Relaxed surfaces of Ti29N35 (P-1)

Miller indices refer to the conventional cell with roughly a = 6.6 Å, b = 6.6 Å, c = 14.7 Å, alpha = 97.8°, beta = 92.6°, gamma = 90.0°. A slab's termination, or an adsorbate's site, needn't be the most stable one. Unless it was free, the lattice is the bulk crystal's, which may come from another functional.

A (001) slab (35 N and 29 Ti atoms), relaxed in r2SCAN:
64
Lattice="6.6422 0 0 0.0024 6.6471 0 0 0 27.22" pbc="T T F"
N 1.326 0.667 7.167
N 3.937 1.853 7.395
N 0.144 3.282 7.4
N 2.515 4.701 7.4
N 5.359 6.131 7.404
Ti 6.002 1.366 7.465
Ti 2.03 2.642 7.466
Ti 0.635 5.343 7.455
Ti 3.294 6.625 7.466
N 5.923 1.384 9.405
Ti 3.981 2.082 9.438
N 2.04 2.724 9.405
Ti 6.562 3.321 9.428
Ti 2.746 4.662 9.431
N 0.618 5.264 9.393
Ti 5.315 5.899 9.424
N 3.383 6.607 9.407
N 4.651 3.992 9.452
Ti 5.999 1.391 11.483
N 3.961 1.907 11.502
Ti 2.058 2.666 11.484
N 0.095 3.311 11.515
N 2.569 4.681 11.512
Ti 0.604 5.339 11.451
N 5.34 6.081 11.514
Ti 3.299 6.583 11.49
N 1.33 0.67 11.593
N 0.658 5.328 13.545
N 3.314 0.01 13.608
N 5.978 1.339 13.61
Ti 4.023 2.064 13.557
N 1.999 2.667 13.612
Ti 0.001 3.395 13.608
Ti 2.658 4.662 13.61
Ti 5.315 5.929 13.612
Ti 1.29 0.613 13.663
N 4.659 3.996 13.675
N 3.984 2.007 15.627
Ti 3.256 0.011 15.736
N 1.352 0.77 15.718
Ti 5.957 1.286 15.737
Ti 2.017 2.742 15.73
N 6.619 3.243 15.706
N 2.747 4.643 15.708
N 5.221 6.013 15.705
Ti 4.712 3.985 15.769
Ti 1.332 0.595 17.782
N 6.033 1.293 17.815
N 1.933 2.717 17.813
Ti 0.001 3.425 17.796
N 4.698 4.06 17.827
Ti 2.57 4.663 17.789
N 0.665 5.332 17.768
Ti 5.397 6.003 17.792
N 3.276 6.6 17.815
Ti 3.284 0.035 19.754
N 1.376 0.824 19.825
Ti 5.954 1.311 19.755
Ti 2.022 2.699 19.754
N 6.599 3.193 19.816
Ti 4.681 3.982 19.765
N 2.801 4.623 19.82
N 5.172 6.043 19.82
N 3.987 2.01 20.053
